Relaxed structures: Fm-3m Cu(100) on P4/nmm BaHfN2(001)

13 cells of Cu(100) on 5 of BaHfN2(001), with [05-1] along [120]; the film is strained by +1.3% and +1.3% in the plane and −1.9% along its normal. The learned potential PET-MAD placed the film on the substrate, for up to three pairs of terminations. DFT then relaxed up to 6 Å on each side of the interface, with the rest of the substrate held and the rest of the film rigid, and the same atoms of each slab alone.

The interface (Ba30Cu91Hf30N60), relaxed in r2SCAN+rVV10:
211
Lattice="4.1228 8.2456 0 -8.2456 4.1228 0 0 0 50.4" pbc="T T F"
Ba 0.004 2.057 7.118
Ba -4.119 6.18 7.118
Ba 0.004 6.18 7.118
Ba -4.119 10.303 7.118
Ba 0.004 10.303 7.118
N -6.191 4.116 7.467
N -2.068 4.116 7.467
N 2.055 4.116 7.467
N -2.068 8.239 7.467
N 2.055 8.239 7.467
Hf -6.185 4.12 9.431
Hf -2.062 4.12 9.431
Hf 2.061 4.12 9.431
Hf -2.062 8.243 9.431
Hf 2.061 8.243 9.431
N -2.06 2.059 10.153
N -4.123 4.122 10.151
N 0 4.122 10.151
N -6.183 6.182 10.153
N -2.06 6.182 10.153
N 2.063 6.182 10.153
N -4.123 8.244 10.151
N 0 8.244 10.151
N 4.123 8.244 10.151
N -2.06 10.305 10.153
Hf -4.122 2.061 10.863
Hf 0.001 2.061 10.863
Hf -4.122 6.184 10.863
Hf 0.001 6.184 10.863
Hf -4.122 10.306 10.863
N -4.123 2.061 12.841
N 0 2.061 12.841
N -4.123 6.184 12.841
N 0 6.184 12.841
N -4.123 10.307 12.841
Ba -6.184 4.123 13.059
Ba -2.061 4.123 13.059
Ba 2.061 4.123 13.059
Ba -2.061 8.246 13.059
Ba 2.061 8.246 13.059
Ba -4.123 2.061 15.591
Ba 0 2.061 15.591
Ba -4.123 6.184 15.591
Ba 0 6.184 15.591
Ba -4.123 10.307 15.591
N -6.184 4.123 15.808
N -2.061 4.123 15.808
N 2.061 4.123 15.808
N -2.061 8.246 15.808
N 2.061 8.246 15.808
Hf -6.184 4.123 17.788
Hf -2.061 4.123 17.788
Hf 2.061 4.123 17.788
Hf -2.061 8.246 17.788
Hf 2.061 8.246 17.788
N 0 0 18.503
N -2.061 2.061 18.503
N -4.123 4.123 18.503
N 0 4.123 18.503
N -6.184 6.184 18.503
N -2.061 6.184 18.503
N 2.061 6.184 18.503
N -4.123 8.246 18.503
N 0 8.246 18.503
N -2.061 10.307 18.503
Hf -4.123 2.061 19.217
Hf 0 2.061 19.217
Hf -4.123 6.184 19.217
Hf 0 6.184 19.217
Hf -4.123 10.307 19.217
N -4.123 2.061 21.197
N 0 2.061 21.197
N -4.123 6.184 21.197
N 0 6.184 21.197
N -4.123 10.307 21.197
Ba -6.184 4.123 21.415
Ba -2.061 4.123 21.415
Ba 2.061 4.123 21.415
Ba -2.061 8.246 21.415
Ba 2.061 8.246 21.415
Ba -4.123 2.061 23.946
Ba 0 2.061 23.946
Ba -4.123 6.184 23.946
Ba 0 6.184 23.946
Ba -4.123 10.307 23.946
N -6.184 4.123 24.164
N -2.061 4.123 24.164
N 2.061 4.123 24.164
N -2.061 8.246 24.164
N 2.061 8.246 24.164
Hf -6.184 4.12 26.149
Hf -2.063 4.122 26.148
Hf 2.063 4.126 26.149
Hf -2.065 8.246 26.148
Hf 2.063 8.244 26.149
N -2.061 2.059 26.834
N -4.124 4.12 26.839
N 0 4.124 26.826
N -6.183 6.185 26.821
N -2.065 6.185 26.829
N 2.064 6.186 26.845
N -4.123 8.249 26.843
N -0.001 8.244 26.823
N -2.063 10.306 26.839
N -4.12 12.365 26.837
Hf 0.004 2.062 27.556
Hf -4.127 6.184 27.563
Hf -0.004 6.185 27.558
Hf -4.12 10.309 27.581
Hf 0 10.3 27.565
N 0.021 2.08 29.508
N -4.134 6.187 29.517
N -0.019 6.191 29.511
N -4.109 10.328 29.541
N 0.01 10.282 29.519
Ba -6.184 4.115 29.927
Ba -2.063 4.108 29.929
Ba 2.036 4.107 29.927
Ba -2.069 8.217 29.928
Ba 2.05 8.242 29.925
Cu -3.883 10.457 32.795
Cu -7.059 5.716 32.936
Cu -1.327 6.029 32.938
Cu -4.804 6.968 32.909
Cu -0.375 9.54 32.88
Cu -2.28 2.537 32.979
Cu -5.773 3.496 33.014
Cu -0.067 3.805 32.965
Cu -3.56 4.757 32.962
Cu 2.146 5.074 33.004
Cu 0.88 7.282 32.956
Cu -2.598 8.244 33.021
Cu 3.105 8.572 32.996
Cu -7.526 3.948 34.649
Cu -4.346 8.733 34.649
Cu -2.138 9.996 34.646
Cu -0.537 2.065 34.68
Cu -4.028 3.007 34.67
Cu -1.81 4.289 34.658
Cu -5.304 5.249 34.661
Cu 0.402 5.552 34.676
Cu -3.079 6.496 34.668
Cu 2.647 6.816 34.651
Cu -6.557 7.443 34.654
Cu -0.847 7.783 34.655
Cu 1.346 9.037 34.655
Cu -2.286 2.537 36.408
Cu -5.777 3.49 36.404
Cu -0.063 3.807 36.408
Cu -3.557 4.758 36.407
Cu 2.157 5.076 36.405
Cu -7.042 5.705 36.407
Cu -1.335 6.032 36.408
Cu -4.82 6.984 36.407
Cu 0.89 7.296 36.406
Cu -2.603 8.25 36.403
Cu 3.104 8.561 36.405
Cu -0.389 9.516 36.407
Cu -3.87 10.465 36.407
Cu -0.542 2.063 38.158
Cu -4.03 3.014 38.158
Cu -7.519 3.966 38.158
Cu -1.81 4.283 38.158
Cu -5.299 5.234 38.158
Cu 0.41 5.551 38.158
Cu -3.079 6.503 38.158
Cu 2.63 6.82 38.158
Cu -6.567 7.454 38.158
Cu -0.859 7.771 38.158
Cu -4.347 8.723 38.158
Cu 1.361 9.04 38.158
Cu -2.127 9.991 38.158
Cu -2.286 2.54 39.876
Cu -5.775 3.491 39.876
Cu -0.066 3.808 39.876
Cu -3.555 4.76 39.876
Cu 2.154 5.077 39.876
Cu -7.043 5.711 39.876
Cu -1.335 6.028 39.876
Cu -4.823 6.979 39.876
Cu 0.885 7.297 39.876
Cu -2.603 8.248 39.876
Cu 3.105 8.565 39.876
Cu -0.383 9.517 39.876
Cu -3.872 10.468 39.876
Cu -0.544 2.062 41.625
Cu -4.032 3.014 41.625
Cu -7.521 3.965 41.625
Cu -1.812 4.282 41.625
Cu -5.301 5.234 41.625
Cu 0.408 5.551 41.625
Cu -3.081 6.502 41.625
Cu 2.628 6.819 41.625
Cu -6.569 7.454 41.625
Cu -0.861 7.771 41.625
Cu -4.349 8.722 41.625
Cu 1.359 9.039 41.625
Cu -2.129 9.991 41.625
Cu -2.289 2.538 43.31
Cu -5.777 3.489 43.31
Cu -0.069 3.807 43.31
Cu -3.558 4.758 43.31
Cu 2.151 5.075 43.31
Cu -7.046 5.709 43.31
Cu -1.338 6.027 43.31
Cu -4.826 6.978 43.31
Cu 0.882 7.295 43.31
Cu -2.606 8.246 43.31
Cu 3.102 8.564 43.31
Cu -0.386 9.515 43.31
Cu -3.875 10.466 43.31

The strained slab of Fm-3m Cu(100) alone (Cu91), relaxed in r2SCAN+rVV10:
91
Lattice="4.1228 8.2456 0 -8.2456 4.1228 0 0 0 24" pbc="T T F"
Cu -2.285 2.536 6.809
Cu -5.774 3.486 6.809
Cu -0.066 3.804 6.809
Cu -3.555 4.754 6.809
Cu 2.155 5.072 6.809
Cu -7.043 5.706 6.809
Cu -1.336 6.024 6.809
Cu -4.822 6.974 6.808
Cu 0.885 7.291 6.809
Cu -2.603 8.245 6.809
Cu 3.105 8.561 6.809
Cu -0.382 9.512 6.809
Cu -3.872 10.464 6.809
Cu -0.541 2.059 8.507
Cu -4.03 3.011 8.508
Cu -7.518 3.963 8.507
Cu -1.81 4.28 8.507
Cu -5.298 5.231 8.507
Cu 0.41 5.548 8.507
Cu -3.079 6.5 8.507
Cu 2.63 6.816 8.507
Cu -6.566 7.45 8.507
Cu -0.858 7.768 8.507
Cu -4.347 8.719 8.507
Cu 1.362 9.036 8.507
Cu -2.127 9.988 8.507
Cu -2.285 2.535 10.254
Cu -5.774 3.486 10.254
Cu -0.065 3.804 10.254
Cu -3.554 4.755 10.254
Cu 2.155 5.072 10.254
Cu -7.042 5.706 10.254
Cu -1.334 6.024 10.254
Cu -4.822 6.975 10.254
Cu 0.886 7.292 10.254
Cu -2.602 8.243 10.254
Cu 3.106 8.561 10.254
Cu -0.382 9.512 10.254
Cu -3.871 10.464 10.254
Cu -0.54 2.059 12.001
Cu -4.029 3.011 12.001
Cu -7.517 3.962 12.001
Cu -1.809 4.279 12.001
Cu -5.298 5.231 12.001
Cu 0.411 5.548 12.001
Cu -3.077 6.499 12.001
Cu 2.631 6.816 12.001
Cu -6.566 7.451 12.001
Cu -0.857 7.768 12.001
Cu -4.346 8.719 12.001
Cu 1.362 9.036 12.001
Cu -2.126 9.988 12.001
Cu -2.285 2.536 13.72
Cu -5.773 3.487 13.72
Cu -0.065 3.804 13.72
Cu -3.553 4.756 13.72
Cu 2.155 5.073 13.72
Cu -7.042 5.707 13.72
Cu -1.333 6.024 13.72
Cu -4.822 6.976 13.72
Cu 0.887 7.293 13.72
Cu -2.602 8.244 13.72
Cu 3.107 8.562 13.72
Cu -0.382 9.513 13.72
Cu -3.87 10.464 13.72
Cu -0.542 2.059 15.468
Cu -4.031 3.01 15.468
Cu -7.52 3.962 15.468
Cu -1.811 4.279 15.468
Cu -5.3 5.23 15.468
Cu 0.409 5.547 15.468
Cu -3.08 6.499 15.468
Cu 2.629 6.816 15.468
Cu -6.568 7.45 15.468
Cu -0.86 7.767 15.468
Cu -4.348 8.719 15.468
Cu 1.36 9.036 15.468
Cu -2.128 9.987 15.468
Cu -2.288 2.534 17.153
Cu -5.776 3.486 17.153
Cu -0.068 3.803 17.153
Cu -3.556 4.754 17.153
Cu 2.152 5.071 17.153
Cu -7.045 5.706 17.153
Cu -1.336 6.023 17.153
Cu -4.825 6.974 17.153
Cu 0.884 7.291 17.153
Cu -2.605 8.243 17.153
Cu 3.104 8.56 17.153
Cu -0.385 9.511 17.153
Cu -3.873 10.463 17.153
